Relaxed surfaces of CdGa4As4S (R3m)

Miller indices refer to the conventional cell with roughly a = 4.0 Å, c = 49.6 Å. A slab's termination, or an adsorbate's site, needn't be the most stable one. Unless it was free, the lattice is the bulk crystal's, which may come from another functional.

A (11-20) slab (24 As, 6 Cd, 24 Ga and 6 S atoms), relaxed in r2SCAN+rVV10:
60
Lattice="6.9344 0 0 2.3115 16.5277 0 0 0 24.3889" pbc="T T F"
As 6.995 2.643 6.927
As 7.03 12.32 6.939
As 4.68 5.833 6.966
As 2.387 9.077 6.97
S 4.59 15.292 6.964
Cd 0.201 0.157 7.532
Ga 4.904 13.19 7.636
Ga 4.871 3.51 7.656
Ga 2.568 6.758 7.671
Ga 7.205 10.001 7.659
Cd 5.716 16.374 8.996
Ga 1.043 3.257 9.089
Ga 5.685 6.514 9.108
Ga 3.38 9.774 9.114
Ga 8.003 13.035 9.082
As 3.359 2.432 9.203
As 1.065 5.717 9.239
As 5.695 8.974 9.231
As 3.384 12.235 9.237
S 8.038 15.341 9.172
As 6.861 2.459 11.149
As 6.887 12.267 11.148
S 4.571 15.346 11.114
Ga 4.536 3.244 11.229
As 4.551 5.715 11.152
Ga 2.238 6.523 11.247
As 2.254 8.99 11.167
Ga 6.874 9.801 11.233
Ga 4.566 13.045 11.239
Cd 9.162 16.398 11.248
Ga 5.705 6.523 13.142
Ga 8.034 13.045 13.15
Cd 5.695 16.398 13.141
As 3.394 2.459 13.24
Ga 1.069 3.244 13.16
As 1.084 5.715 13.237
As 5.721 8.99 13.222
Ga 3.407 9.801 13.156
As 3.42 12.267 13.241
S 8.038 15.346 13.275
As 6.827 2.432 15.186
As 4.533 5.717 15.15
As 2.228 8.974 15.158
As 6.852 12.235 15.152
S 4.571 15.341 15.217
Ga 4.51 3.257 15.3
Ga 2.217 6.514 15.281
Ga 6.847 9.774 15.275
Ga 4.536 13.035 15.307
Cd 9.183 16.374 15.393
Ga 1.404 3.51 16.733
Ga 6.035 6.758 16.717
Ga 3.738 10.001 16.73
Ga 8.371 13.19 16.753
Cd 3.668 0.157 16.857
As 1.213 5.833 17.422
As 5.854 9.077 17.419
As 3.563 12.32 17.449
S 8.057 15.292 17.425
As 3.528 2.643 17.462

A (0 1 -1 20) slab (24 As, 6 Cd, 24 Ga and 6 S atoms), relaxed in r2SCAN+rVV10 with the first 20 atoms held:
60
Lattice="4.0036 0 0 0 28.4156 0 0 0 24.7567" pbc="T T F"
S 0 12.916 11.223
As 0 1.705 11.44
Ga 2.002 3.111 11.421
As 0 7.361 11.403
Ga 2.002 8.758 11.37
Cd 2.002 14.488 11.435
As 0 18.809 11.517
Ga 2.002 20.216 11.498
As 0 24.465 11.48
Ga 2.002 25.871 11.458
S 2.002 10.095 13.24
Ga 0 0.291 13.437
As 2.002 4.54 13.419
Ga 0 5.938 13.387
Cd 0 11.667 13.452
As 2.002 15.988 13.533
Ga 0 17.396 13.514
As 2.002 21.645 13.497
Ga 0 23.05 13.475
As 2.002 27.3 13.457
S 0 18.556 6.969
As 0 1.532 7.223
As 0 7.173 7.183
As 0 12.894 7.186
As 0 24.264 7.279
Cd 2.002 19.854 7.637
Ga 2.002 8.361 7.843
Ga 2.002 2.707 7.879
Ga 2.002 14.065 7.879
Ga 2.002 25.438 7.915
S 2.002 15.83 9.244
Cd 0 17.512 9.238
Ga 0 5.973 9.341
Ga 0 11.63 9.287
Ga 0 0.303 9.377
As 2.002 4.562 9.44
As 2.002 10.212 9.399
Ga 0 23.034 9.448
As 2.002 21.638 9.503
As 2.002 27.312 9.462
S 0 7.323 15.25
As 0 1.714 15.438
Ga 2.002 3.089 15.435
As 0 13.215 15.523
As 0 18.869 15.497
As 0 24.518 15.463
Ga 2.002 25.923 15.525
Cd 2.002 8.972 15.561
Ga 2.002 14.641 15.601
Ga 2.002 20.287 15.565
Cd 0 5.529 16.923
Ga 0 28.308 17.041
Ga 0 11.381 17.078
Ga 0 17.043 17.075
Ga 0 22.691 17.051
S 2.002 4.209 17.476
As 2.002 21.519 17.72
As 2.002 27.144 17.695
As 2.002 10.228 17.82
As 2.002 15.861 17.751

A (11-23) slab (24 As, 6 Cd, 24 Ga and 6 S atoms), relaxed in r2SCAN+rVV10 with the first 24 atoms held:
60
Lattice="6.9344 0 0 -1.1557 16.6485 0 0 0 26.0081" pbc="T T F"
As 3.467 1.774 10.773
Ga 1.156 2.571 10.869
As 1.156 5.01 11.165
Ga 5.779 5.805 11.261
As 5.779 8.244 11.556
Ga 3.467 9.04 11.653
As 3.467 11.479 11.948
Ga 1.156 12.26 12.043
S 1.156 14.542 12.319
Cd 5.779 15.621 12.45
As 0 1.533 12.76
Ga 4.623 2.331 12.856
As 4.623 4.77 13.152
Ga 2.311 5.564 13.248
As 2.311 8.003 13.543
Ga 0 8.799 13.64
As 0 11.239 13.935
Ga 4.623 12.019 14.03
S 4.623 14.301 14.306
Cd 2.311 15.38 14.437
As 3.467 1.292 14.747
Ga 1.156 2.09 14.844
As 1.156 4.529 15.139
Ga 5.779 5.323 15.235
As 1.226 5.318 7.054
As 5.917 8.853 7.396
Ga 6.251 6.463 7.739
As 3.624 12.037 7.762
Ga 3.791 9.64 8.19
S 1.205 15.011 8.165
Ga 1.509 12.836 8.538
As 0.265 2.208 8.579
Cd -0.9 16.298 8.869
Ga 2.2 5.953 9.112
As 4.594 5.293 9.153
Ga 5.062 2.926 9.33
As 2.287 8.408 9.606
Ga -0.011 9.254 9.593
As -0.031 11.692 9.993
Ga 4.58 12.488 9.975
S 4.611 14.77 10.335
Cd 2.299 15.848 10.321
As 5.746 7.764 15.517
Ga 3.418 8.535 15.67
As 3.431 10.997 15.912
Ga 1.099 11.75 16.082
S 1.165 14.073 16.347
Cd 5.738 15.004 16.486
As 6.744 0.993 16.632
Ga 4.454 2.108 16.85
Ga 2.646 5.41 16.829
Ga 0.32 8.59 17.19
As 4.792 4.455 17.35
Ga 4.962 11.724 17.603
As 2.45 7.634 17.757
Ga 1.571 1.092 18.138
Cd 2.654 15.145 18.076
As 0.166 10.816 18.166
S 4.719 13.778 18.505
As 3.691 0.94 18.989

A (11-26) slab (24 As, 6 Cd, 24 Ga and 6 S atoms), relaxed in r2SCAN+rVV10 with the first 22 atoms held:
60
Lattice="6.9344 0 0 2.3115 17.0057 0 0 0 25.868" pbc="T T F"
As 6.934 10.06 10.896
Ga 4.623 10.824 11.081
As 1.156 3.256 11.307
Ga 5.779 4.033 11.496
S 4.623 13.059 11.622
Cd 2.311 14.115 11.878
As 5.779 6.421 12.074
Ga 3.467 7.201 12.263
As 2.311 16.622 12.485
Ga 4.623 0.396 12.674
As 3.467 9.589 12.841
Ga 8.09 10.353 13.027
As 4.623 2.785 13.253
Ga 2.311 3.562 13.441
S 8.09 12.587 13.568
Cd 5.779 13.643 13.824
As 2.311 5.95 14.02
Ga 6.934 6.73 14.209
As 5.779 16.15 14.431
Ga 3.467 16.931 14.62
As 6.934 9.118 14.787
Ga 4.623 9.882 14.972
As 1.162 3.932 7.324
S 4.864 13.915 7.559
As 5.961 7.477 7.972
Ga 5.463 11.771 7.992
Ga 6.193 5.053 8.104
As 0.251 0.784 8.347
Cd 2.777 15.191 8.345
Ga 3.826 8.117 8.82
As 3.429 10.536 8.835
Ga 7.868 11.339 9.013
Ga 5.028 1.332 9.218
As 4.569 3.721 9.35
Ga 2.196 4.444 9.424
S 8.193 13.562 9.62
Cd 5.854 14.564 9.827
As 2.274 6.838 10.13
Ga 6.888 7.678 10.261
As 3.449 0.047 10.533
Ga 1.116 0.901 10.665
As 1.113 2.305 15.228
Ga 5.705 3.028 15.444
S 4.649 12.147 15.564
As 5.68 5.426 15.866
Cd 2.245 12.932 15.852
Ga 3.431 6.379 16.191
As 9.004 15.6 16.21
Ga 6.729 16.72 16.642
As 3.697 8.699 16.928
Ga 2.565 3.111 17.001
Ga 7.994 9.396 17.043
As 4.689 2.002 17.428
Cd 6.112 12.955 17.48
Ga 7.101 6.255 17.615
S 8.177 11.621 17.736
Ga 3.856 15.516 17.674
As 2.326 5.241 18.119
As 6.172 8.351 18.383
As 5.922 15.316 18.609
